Relaxed structures: P-3m1 MgI2(0001) on P-4m2 AlInAs2(100) [zincblende (110)]

10 cells of MgI2(0001) on 6 of AlInAs2(100), with [1-100] along [011]; the film is strained by +0.2% and −2.2% in the plane and +0.8% along its normal. The learned potential PET-MAD placed the film on the substrate, for up to three pairs of terminations. DFT then relaxed up to 6 Å on each side of the interface, with the rest of the substrate held and the rest of the film rigid, and the same atoms of each slab alone.

The interface (36 Al, 72 As, 60 I, 36 In and 30 Mg atoms), relaxed in r2SCAN+rVV10:
234
Lattice="4.1398 5.8982 0 -16.5592 11.7964 0 0 0 57.6" pbc="T T F"
As -0.004 1.471 6.899
As -8.284 7.369 6.899
As -4.144 7.369 6.899
As -0.004 7.369 6.899
As -12.423 13.268 6.899
As -8.284 13.268 6.899
Al -2.074 2.555 7.642
Al -10.353 8.453 7.642
Al -6.213 8.454 7.642
Al -2.074 8.453 7.642
Al -14.493 14.352 7.642
Al -10.353 14.352 7.642
In 0.002 0.035 9.13
In -8.278 5.933 9.13
In -4.138 5.933 9.13
In 0.002 5.933 9.13
In -12.418 11.831 9.13
In -8.278 11.831 9.13
As -2.069 4.321 9.309
As 2.07 4.321 9.309
As -10.349 10.22 9.309
As -6.209 10.219 9.309
As -2.069 10.219 9.309
As -10.349 16.118 9.309
As 0 1.577 11.296
As -8.28 7.475 11.296
As -4.14 7.475 11.296
As 0 7.475 11.296
As -12.42 13.373 11.296
As -8.28 13.373 11.296
Al -2.07 2.933 11.351
Al -10.35 8.831 11.351
Al -6.21 8.831 11.351
Al -2.07 8.831 11.351
Al -14.489 14.729 11.351
Al -10.35 14.729 11.351
In 0 0 13.394
As -2.07 4.297 13.394
As 2.07 4.297 13.394
In -8.28 5.898 13.394
In -4.14 5.898 13.394
In 0 5.898 13.394
As -10.35 10.195 13.394
As -6.21 10.195 13.394
As -2.07 10.195 13.394
In -12.419 11.796 13.394
In -8.28 11.796 13.394
As -10.35 16.094 13.394
As 0 1.601 15.464
Al -2.07 2.949 15.464
Al 2.07 2.949 15.464
As -8.28 7.499 15.464
As -4.14 7.499 15.464
As 0 7.499 15.464
Al -10.35 8.847 15.464
Al -6.21 8.847 15.464
Al -2.07 8.847 15.464
As -12.419 13.397 15.464
As -8.28 13.397 15.464
Al -10.35 14.745 15.464
In 0 0 17.534
As -2.07 4.297 17.534
As 2.07 4.297 17.534
In -8.28 5.898 17.534
In -4.14 5.898 17.534
In 0 5.898 17.534
As -10.35 10.195 17.534
As -6.21 10.195 17.534
As -2.07 10.195 17.534
In -12.419 11.796 17.534
In -8.28 11.796 17.534
As -10.35 16.094 17.534
As 0 1.601 19.604
Al -2.07 2.949 19.604
Al 2.07 2.949 19.604
As -8.28 7.499 19.604
As -4.14 7.499 19.604
As 0 7.499 19.604
Al -10.35 8.847 19.604
Al -6.21 8.847 19.604
Al -2.07 8.847 19.604
As -12.419 13.397 19.604
As -8.28 13.397 19.604
Al -10.35 14.745 19.604
In 0 0 21.674
As -2.07 4.297 21.674
As 2.07 4.297 21.674
In -8.28 5.898 21.674
In -4.14 5.898 21.674
In 0 5.898 21.674
As -10.35 10.195 21.674
As -6.21 10.195 21.674
As -2.07 10.195 21.674
In -12.419 11.796 21.674
In -8.28 11.796 21.674
As -10.35 16.094 21.674
As 0 1.601 23.744
Al -2.07 2.949 23.744
Al 2.07 2.949 23.744
As -8.28 7.499 23.744
As -4.14 7.499 23.744
As 0 7.499 23.744
Al -10.35 8.847 23.744
Al -6.21 8.847 23.744
Al -2.07 8.847 23.744
As -12.419 13.397 23.744
As -8.28 13.397 23.744
Al -10.35 14.745 23.744
As -2.073 4.278 25.825
As 2.07 4.28 25.816
In -4.142 5.892 25.803
In 0.001 5.892 25.803
In 4.14 5.896 25.805
As -10.356 10.169 25.823
As -6.214 10.174 25.821
As -2.076 10.178 25.812
In -12.422 11.787 25.802
In -8.285 11.785 25.801
In -4.145 11.793 25.805
As -10.356 16.073 25.821
As 0.007 1.62 27.892
Al -2.063 2.976 27.948
Al 2.082 2.973 27.929
As -8.283 7.509 27.898
As -4.143 7.504 27.898
As 0.008 7.51 27.893
Al -10.363 8.859 27.941
Al -6.213 8.87 27.94
Al -2.07 8.861 27.917
As -12.418 13.395 27.897
As -8.291 13.398 27.892
Al -10.355 14.764 27.937
In -4.138 5.481 29.513
In 0.009 5.491 29.507
In -12.434 11.382 29.524
In -8.306 11.38 29.508
In -4.144 11.384 29.509
In -12.415 17.298 29.507
As -2.059 4.097 30.136
As 2.084 4.092 30.109
As -10.369 9.97 30.128
As -6.225 10.001 30.117
As -2.073 9.972 30.098
As -10.367 15.878 30.121
I -16.24 11.786 33.494
I -12.477 13.534 33.459
I -3.012 2.333 33.609
I 0.701 4.115 33.601
I -2.573 6.483 33.646
I -9.524 7.056 33.609
I -12.836 9.405 33.554
I -9.091 11.202 33.601
I -5.809 8.814 33.722
I -6.26 4.725 33.759
Mg -11.499 11.397 35.206
Mg -14.834 13.735 35.19
Mg -11.088 15.502 35.155
Mg -1.604 4.292 35.302
Mg 2.118 6.072 35.252
Mg -8.175 9.025 35.325
Mg -7.755 13.17 35.28
Mg -4.883 6.673 35.419
Mg -1.171 8.416 35.36
Mg -4.469 10.807 35.389
I -0.605 2.103 36.93
I -10.551 9.252 36.95
I -13.87 11.579 36.859
I -10.155 13.367 36.898
I -13.429 15.684 36.864
I -3.902 4.477 37.037
I -0.196 6.24 36.995
I -6.834 11.023 37.012
I -7.257 6.885 37.068
I -3.497 8.627 37.073
I -2.981 2.324 40.536
I 0.745 4.093 40.536
I -6.293 4.683 40.536
I -2.567 6.452 40.536
I -9.605 7.042 40.536
I -5.879 8.812 40.536
I -12.917 9.401 40.536
I -9.191 11.171 40.536
I -16.229 11.761 40.536
I -12.503 13.53 40.536
Mg -1.601 4.29 42.214
Mg 2.125 6.059 42.214
Mg -4.913 6.649 42.214
Mg -1.187 8.418 42.214
Mg -8.225 9.008 42.214
Mg -4.499 10.778 42.214
Mg -11.537 11.367 42.214
Mg -7.811 13.137 42.214
Mg -14.848 13.727 42.214
Mg -11.123 15.496 42.214
I -0.635 2.127 43.893
I -3.947 4.486 43.893
I -0.221 6.256 43.893
I -7.259 6.846 43.893
I -3.533 8.615 43.893
I -10.571 9.205 43.893
I -6.845 10.974 43.893
I -13.883 11.564 43.893
I -10.157 13.334 43.893
I -13.469 15.693 43.893
I -2.99 2.321 47.416
I 0.736 4.091 47.416
I -6.301 4.68 47.416
I -2.576 6.45 47.416
I -9.613 7.04 47.416
I -5.888 8.809 47.416
I -12.925 9.399 47.416
I -9.199 11.168 47.416
I -16.237 11.758 47.416
I -12.511 13.528 47.416
Mg -1.611 4.287 49.091
Mg 2.115 6.057 49.091
Mg -4.923 6.646 49.091
Mg -1.197 8.416 49.091
Mg -8.235 9.006 49.091
Mg -4.509 10.775 49.091
Mg -11.546 11.365 49.091
Mg -7.821 13.135 49.091
Mg -14.858 13.724 49.091
Mg -11.133 15.494 49.091
I -0.648 2.121 50.758
I -3.96 4.481 50.758
I -0.234 6.25 50.758
I -7.272 6.84 50.758
I -3.546 8.609 50.758
I -10.584 9.199 50.758
I -6.858 10.969 50.758
I -13.896 11.558 50.758
I -10.17 13.328 50.758
I -13.482 15.687 50.758

The strained slab of P-3m1 MgI2(0001) alone (60 I and 30 Mg atoms), relaxed in r2SCAN+rVV10:
90
Lattice="4.1398 5.8982 0 -16.5592 11.7964 0 0 0 30.24" pbc="T T F"
I -2.957 2.35 6.576
I 0.77 4.121 6.576
I -6.27 4.708 6.574
I -2.543 6.48 6.575
I -9.582 7.067 6.576
I -5.854 8.836 6.573
I -12.892 9.426 6.576
I -9.168 11.196 6.576
I -16.205 11.789 6.578
I -12.479 13.556 6.578
Mg -1.579 4.317 8.247
Mg 2.148 6.086 8.249
Mg -4.89 6.673 8.246
Mg -1.165 8.444 8.247
Mg -8.202 9.032 8.245
Mg -4.477 10.802 8.246
Mg -11.515 11.393 8.248
Mg -7.789 13.161 8.248
Mg -14.826 13.754 8.249
Mg -11.1 15.523 8.247
I -0.616 2.153 9.924
I -3.927 4.508 9.924
I -0.202 6.279 9.923
I -7.24 6.866 9.921
I -3.514 8.637 9.922
I -10.55 9.227 9.922
I -6.826 10.994 9.922
I -13.865 11.587 9.923
I -10.138 13.357 9.923
I -13.448 15.717 9.925
I -2.98 2.335 13.444
I 0.746 4.105 13.444
I -6.292 4.695 13.444
I -2.566 6.464 13.444
I -9.604 7.054 13.444
I -5.878 8.823 13.444
I -12.915 9.413 13.444
I -9.19 11.183 13.444
I -16.227 11.773 13.444
I -12.501 13.542 13.444
Mg -1.6 4.302 15.122
Mg 2.126 6.071 15.122
Mg -4.912 6.661 15.122
Mg -1.186 8.43 15.122
Mg -8.224 9.02 15.122
Mg -4.498 10.79 15.122
Mg -11.536 11.379 15.122
Mg -7.81 13.149 15.122
Mg -14.847 13.739 15.122
Mg -11.121 15.508 15.122
I -0.634 2.139 16.801
I -3.946 4.498 16.801
I -0.22 6.268 16.801
I -7.258 6.857 16.801
I -3.532 8.627 16.801
I -10.569 9.217 16.801
I -6.844 10.986 16.801
I -13.881 11.576 16.801
I -10.156 13.345 16.801
I -13.467 15.705 16.801
I -2.988 2.333 20.324
I 0.737 4.103 20.324
I -6.3 4.692 20.324
I -2.574 6.462 20.324
I -9.612 7.052 20.324
I -5.886 8.821 20.324
I -12.924 9.411 20.324
I -9.198 11.18 20.324
I -16.236 11.77 20.324
I -12.51 13.54 20.324
Mg -1.61 4.299 22
Mg 2.116 6.069 22
Mg -4.922 6.658 22
Mg -1.196 8.428 22
Mg -8.233 9.018 22
Mg -4.508 10.787 22
Mg -11.545 11.377 22
Mg -7.819 13.146 22
Mg -14.857 13.736 22
Mg -11.131 15.506 22
I -0.647 2.133 23.667
I -3.959 4.492 23.667
I -0.233 6.262 23.667
I -7.271 6.852 23.667
I -3.545 8.621 23.667
I -10.583 9.211 23.667
I -6.857 10.98 23.667
I -13.895 11.57 23.667
I -10.169 13.34 23.667
I -13.48 15.699 23.667

The interface (36 Al, 72 As, 60 I, 36 In and 30 Mg atoms), relaxed in r2SCAN+rVV10:
234
Lattice="4.1398 5.8982 0 -16.5592 11.7964 0 0 0 57.6" pbc="T T F"
As -2.072 4.076 6.863
As 2.068 4.076 6.863
As -10.351 9.975 6.863
As -6.211 9.975 6.863
As -2.072 9.975 6.863
As -10.351 15.873 6.863
In -4.142 5.458 7.517
In -0.002 5.458 7.517
In -12.421 11.356 7.517
In -8.281 11.356 7.517
In -4.142 11.357 7.517
In -12.421 17.255 7.517
Al -2.068 2.947 9.044
Al -10.348 8.846 9.044
Al -6.208 8.846 9.044
Al -2.068 8.846 9.044
Al -14.488 14.744 9.044
Al -10.348 14.744 9.044
As 0.001 1.599 9.109
As -8.278 7.498 9.109
As -4.139 7.498 9.109
As 0.001 7.498 9.109
As -12.418 13.396 9.109
As -8.278 13.396 9.109
As -2.066 4.267 11.166
As 2.074 4.267 11.166
In -4.135 5.884 11.205
In 0.004 5.884 11.205
As -10.346 10.165 11.166
As -6.206 10.165 11.166
As -2.066 10.165 11.166
In -12.415 11.782 11.205
In -8.275 11.782 11.205
In -4.136 11.782 11.205
As -10.346 16.063 11.166
In -12.415 17.68 11.205
As 0 1.601 13.25
Al -2.07 2.949 13.25
Al 2.07 2.949 13.25
As -8.28 7.499 13.25
As -4.14 7.499 13.25
As 0 7.499 13.25
Al -10.35 8.847 13.25
Al -6.21 8.847 13.25
Al -2.07 8.847 13.25
As -12.419 13.397 13.25
As -8.28 13.397 13.25
Al -10.35 14.745 13.25
In 0 0 15.32
As -2.07 4.297 15.32
As 2.07 4.297 15.32
In -8.28 5.898 15.32
In -4.14 5.898 15.32
In 0 5.898 15.32
As -10.35 10.195 15.32
As -6.21 10.195 15.32
As -2.07 10.195 15.32
In -12.419 11.796 15.32
In -8.28 11.796 15.32
As -10.35 16.094 15.32
As 0 1.601 17.39
Al -2.07 2.949 17.39
Al 2.07 2.949 17.39
As -8.28 7.499 17.39
As -4.14 7.499 17.39
As 0 7.499 17.39
Al -10.35 8.847 17.39
Al -6.21 8.847 17.39
Al -2.07 8.847 17.39
As -12.419 13.397 17.39
As -8.28 13.397 17.39
Al -10.35 14.745 17.39
In 0 0 19.46
As -2.07 4.297 19.46
As 2.07 4.297 19.46
In -8.28 5.898 19.46
In -4.14 5.898 19.46
In 0 5.898 19.46
As -10.35 10.195 19.46
As -6.21 10.195 19.46
As -2.07 10.195 19.46
In -12.419 11.796 19.46
In -8.28 11.796 19.46
As -10.35 16.094 19.46
As 0 1.601 21.53
Al -2.07 2.949 21.53
Al 2.07 2.949 21.53
As -8.28 7.499 21.53
As -4.14 7.499 21.53
As 0 7.499 21.53
Al -10.35 8.847 21.53
Al -6.21 8.847 21.53
Al -2.07 8.847 21.53
As -12.419 13.397 21.53
As -8.28 13.397 21.53
Al -10.35 14.745 21.53
In 0 0 23.6
As -2.07 4.297 23.6
As 2.07 4.297 23.6
In -8.28 5.898 23.6
In -4.14 5.898 23.6
In 0 5.898 23.6
As -10.35 10.195 23.6
As -6.21 10.195 23.6
As -2.07 10.195 23.6
In -12.419 11.796 23.6
In -8.28 11.796 23.6
As -10.35 16.094 23.6
Al -2.068 2.937 25.644
Al -10.353 8.832 25.642
Al -6.213 8.837 25.644
Al -2.071 8.836 25.643
Al -14.489 14.738 25.644
Al -10.351 14.733 25.645
As 0.002 1.574 25.702
As -8.281 7.468 25.708
As -4.143 7.474 25.695
As -0.001 7.47 25.71
As -12.423 13.368 25.706
As -8.284 13.365 25.706
As -2.065 4.324 27.694
As 2.072 4.335 27.691
As -10.364 10.217 27.693
As -6.217 10.226 27.695
As -2.076 10.219 27.696
As -10.353 16.114 27.7
In -4.14 5.925 27.845
In 0.007 0.039 27.866
In -8.285 5.933 27.877
In 0.002 5.939 27.882
In -12.427 11.832 27.872
In -8.295 11.826 27.87
Al -2.066 2.55 29.362
Al -10.369 8.443 29.359
Al -6.215 8.443 29.351
Al -2.069 8.439 29.358
Al -10.361 14.336 29.366
Al -14.488 14.353 29.351
As 0.012 1.465 30.101
As -4.143 7.338 30.083
As -8.292 7.373 30.108
As 0.006 7.365 30.126
As -8.295 13.24 30.115
As -12.434 13.254 30.112
I -14.572 10.677 33.504
I -14.189 14.819 33.533
I -1.389 1.249 33.623
I -0.961 5.371 33.628
I -11.198 8.335 33.634
I -7.493 10.091 33.642
I -10.8 12.443 33.583
I -4.667 3.62 33.673
I -7.916 5.951 33.733
I -4.222 7.756 33.776
Mg -13.188 12.643 35.199
Mg -9.46 14.431 35.244
Mg -12.789 16.77 35.228
Mg 0.028 3.208 35.275
Mg 0.442 7.327 35.325
Mg -9.861 10.306 35.311
Mg -3.264 5.554 35.381
Mg -6.571 7.94 35.408
Mg -2.843 9.709 35.434
Mg -6.139 12.058 35.352
I -12.254 10.504 36.936
I -15.53 12.824 36.905
I -11.826 14.614 36.902
I -2.289 3.378 37.015
I 1.436 5.141 36.96
I -8.933 8.153 37.038
I -8.513 12.283 36.983
I -5.597 5.763 37.091
I -1.861 7.514 37.058
I -5.214 9.916 37.088
I -1.353 1.228 40.562
I -4.665 3.588 40.562
I -0.939 5.357 40.562
I -7.977 5.947 40.562
I -4.251 7.716 40.562
I -11.289 8.306 40.562
I -7.563 10.076 40.562
I -14.6 10.665 40.562
I -10.875 12.435 40.562
I -14.186 14.794 40.562
Mg 0.027 3.194 42.24
Mg -3.285 5.554 42.24
Mg 0.441 7.323 42.24
Mg -6.597 7.913 42.24
Mg -2.871 9.682 42.24
Mg -9.909 10.272 42.24
Mg -6.183 12.042 42.24
Mg -13.22 12.632 42.24
Mg -9.495 14.401 42.24
Mg -12.806 16.76 42.24
I -2.319 3.391 43.919
I 1.407 5.16 43.919
I -5.631 5.75 43.919
I -1.905 7.52 43.919
I -8.943 8.11 43.919
I -5.217 9.879 43.919
I -12.255 10.469 43.919
I -8.529 12.238 43.919
I -15.566 12.828 43.919
I -11.841 14.598 43.919
I -1.361 1.226 47.442
I -4.673 3.585 47.442
I -0.948 5.355 47.442
I -7.985 5.944 47.442
I -4.259 7.714 47.442
I -11.297 8.304 47.442
I -7.571 10.073 47.442
I -14.609 10.663 47.442
I -10.883 12.432 47.442
I -14.195 14.792 47.442
Mg 0.017 3.192 49.118
Mg -3.295 5.551 49.118
Mg 0.431 7.321 49.118
Mg -6.607 7.911 49.118
Mg -2.881 9.68 49.118
Mg -9.918 10.27 49.118
Mg -6.193 12.039 49.118
Mg -13.23 12.629 49.118
Mg -9.505 14.399 49.118
Mg -12.816 16.758 49.118
I -2.332 3.385 50.785
I 1.394 5.155 50.785
I -5.644 5.745 50.785
I -1.918 7.514 50.785
I -8.956 8.104 50.785
I -5.23 9.873 50.785
I -12.268 10.463 50.785
I -8.542 12.233 50.785
I -15.579 12.822 50.785
I -11.854 14.592 50.785
